Relaxed structures from a DFT study of N on Sb's site at the intrinsic stacking fault on (111) in GaSb (F-43m)

They can include metastable forms and reference structures, such as a clean host or a free molecule. Learned potentials proposed many of the starting structures, and made any amorphous part.

A guest at one site (Ga96NSb95), relaxed in r2SCAN:
192
Lattice="13.009 -7.5107 0 0 15.0215 0 0 0 28.3559" pbc="T T T"
Sb 0.085 0.049 2.501
Sb 4.25 0.05 2.501
Sb 2.168 3.656 2.501
Sb 10.849 -3.76 2.62
Sb 8.661 0.01 2.62
Sb 13.005 -0.014 2.621
Sb 6.496 3.751 2.621
Sb 10.855 3.759 2.621
Sb 4.339 7.496 2.62
Sb 8.683 7.522 2.621
Sb 2.168 11.277 2.62
Sb 6.49 11.271 2.621
Ga 6.448 -1.219 3.419
Ga 2.168 6.194 3.419
Ga 10.896 6.291 3.419
Ga 8.675 -4.994 3.505
Ga 10.831 -1.259 3.505
Ga 2.168 -1.234 3.513
Ga 0.014 2.495 3.513
Ga 4.322 2.495 3.513
Ga 8.671 2.516 3.505
Ga 6.514 6.252 3.505
Ga 0.013 10.01 3.505
Ga 4.324 10.01 3.505
Sb 6.472 -1.233 6.105
Sb 2.168 6.222 6.105
Sb 10.873 6.278 6.105
Sb 8.668 -5.002 6.163
Sb 10.834 -1.25 6.162
Sb 2.168 -1.25 6.167
Sb 0.001 2.503 6.167
Sb 4.334 2.503 6.167
Sb 8.677 2.508 6.162
Sb 6.511 6.261 6.163
Sb 0.001 10.008 6.163
Sb 4.334 10.008 6.162
Ga 10.841 -6.258 7.044
Ga 4.336 -2.503 7.044
Ga 8.646 -2.488 7.02
Ga 6.504 1.253 7.044
Ga 0 5.007 7.044
Ga 4.337 5.007 7.044
Ga 8.699 5.023 7.02
Ga 2.168 8.732 7.02
Ga 0.001 12.518 7.044
Ga 2.168 1.252 7.057
Ga 10.841 1.252 7.054
Ga 6.504 8.763 7.054
Sb 4.339 -2.504 9.703
Sb 8.66 -2.496 9.688
Sb 6.506 1.25 9.703
Sb 2.168 1.252 9.713
Sb 10.841 1.252 9.713
Sb 0.001 5.01 9.703
Sb 4.335 5.01 9.703
Sb 8.684 5.014 9.688
Sb 13.006 5.007 9.703
Sb 2.168 8.749 9.688
Sb 6.504 8.763 9.713
Sb 10.839 8.76 9.703
Ga 6.506 -3.753 10.604
Ga 10.834 -3.751 10.582
Ga -0.001 0 10.6
Ga 4.338 0 10.601
Ga 8.672 -0.001 10.604
Ga 2.168 3.757 10.601
Ga 6.511 3.76 10.582
Ga 10.84 3.757 10.604
Ga 0.002 7.511 10.604
Ga 4.335 7.511 10.604
Ga 8.674 7.51 10.604
Ga 2.168 11.259 10.582
Sb 6.507 -3.752 13.28
Sb 10.839 -3.755 13.262
Sb 4.337 -0.001 13.275
Sb 8.671 -0.004 13.28
Sb 2.168 3.757 13.275
Sb 6.505 3.756 13.263
Sb 10.838 3.758 13.28
Sb 0.004 7.512 13.28
Sb 4.332 7.512 13.28
Sb 8.674 7.507 13.28
Sb 13.008 7.51 13.275
Sb 2.168 11.265 13.262
Ga 10.841 -6.256 14.172
Ga 8.679 -2.508 14.184
Ga 13.005 -2.507 14.172
Ga 2.167 1.251 14.167
Ga 6.503 1.255 14.172
Ga 10.84 1.251 14.169
Ga 4.338 5.004 14.172
Ga 8.664 5.002 14.184
Ga 2.167 8.771 14.184
Ga 6.504 8.762 14.169
Ga 0.002 12.517 14.172
Ga 4.332 12.517 14.172
Sb 10.844 -6.259 16.848
Sb 4.337 -2.5 16.848
Sb 2.169 1.253 16.841
Sb 6.504 1.252 16.848
Sb 10.842 1.253 16.841
Sb 0.003 5.007 16.848
Sb 4.335 5.007 16.848
Sb 6.505 8.763 16.841
Sb 0.001 12.521 16.848
Sb 8.69 -2.512 16.861
Sb 8.657 4.998 16.861
Sb 2.169 8.783 16.861
Ga 6.509 -3.754 17.734
Ga 0.006 0.003 17.74
Ga 4.334 0.003 17.74
Ga 8.676 -0.002 17.734
Ga 2.17 3.752 17.74
Ga 10.839 3.756 17.734
Ga 0.003 7.515 17.734
Ga 4.336 7.515 17.734
Ga 8.673 7.509 17.734
Ga 10.863 -3.766 17.773
Ga 6.486 3.745 17.773
Ga 2.17 11.291 17.773
Sb 6.51 -3.754 20.388
Sb 10.878 -3.776 20.443
Sb 0.002 0.001 20.403
Sb 4.335 0.001 20.403
Sb 8.675 -0.004 20.388
Sb 6.468 3.735 20.443
Sb 2.169 3.754 20.403
Sb 10.836 3.756 20.388
Sb 0.003 7.515 20.388
Sb 4.334 7.515 20.388
Sb 8.671 7.507 20.388
Sb 2.168 11.309 20.443
Ga 8.678 -5.01 21.275
Ga 6.507 -1.252 21.278
Ga 10.847 -1.253 21.275
Ga 8.669 2.5 21.275
Ga 2.169 6.261 21.278
Ga 6.5 6.258 21.275
Ga 10.84 6.259 21.278
Ga 0 10.021 21.275
Ga 4.338 10.021 21.275
Ga 2.169 -1.19 21.359
Ga 0.053 2.474 21.359
Ga 4.284 2.474 21.359
Sb 8.673 -5.006 23.928
Sb 10.84 -1.251 23.928
Sb 6.49 -1.243 23.93
Sb 8.674 2.504 23.928
Sb 2.168 6.243 23.93
Sb 6.505 6.26 23.928
Sb 10.854 6.267 23.93
Sb 0.001 10.014 23.928
Sb 4.336 10.014 23.928
Sb 2.168 -1.161 24.057
Sb 0.079 2.458 24.057
Sb 4.258 2.459 24.057
Ga 10.848 -6.242 24.811
Ga 8.662 -2.496 24.796
Ga 12.998 -2.517 24.812
Ga 6.498 1.269 24.811
Ga 10.842 1.253 24.811
Ga 4.347 4.994 24.811
Ga 8.684 5.014 24.796
Ga 2.169 8.751 24.796
Ga 6.505 8.763 24.811
Ga 0.018 12.517 24.812
Ga 4.319 12.516 24.812
Ga 2.169 1.252 25.368
Sb 8.658 -2.495 27.449
Sb 8.687 5.016 27.449
Sb 2.168 8.746 27.449
Sb 10.993 -6.253 27.452
Sb 4.256 -2.375 27.452
N 2.168 1.252 27.454
Sb 6.353 1.259 27.452
Sb 10.841 1.253 27.46
Sb 0.071 4.874 27.452
Sb 4.266 4.872 27.452
Sb 6.505 8.762 27.46
Sb 0.081 12.647 27.452
Ga 0.46 0.266 28.149
Ga 3.878 0.266 28.148
Ga 2.169 3.225 28.149
Ga 10.839 -3.753 28.316
Ga 6.448 -3.697 28.327
Ga 8.593 0.021 28.327
Ga 6.508 3.758 28.317
Ga 10.898 3.816 28.328
Ga 0.023 7.433 28.327
Ga 4.314 7.432 28.327
Ga 8.753 7.531 28.328
Ga 2.169 11.264 28.316
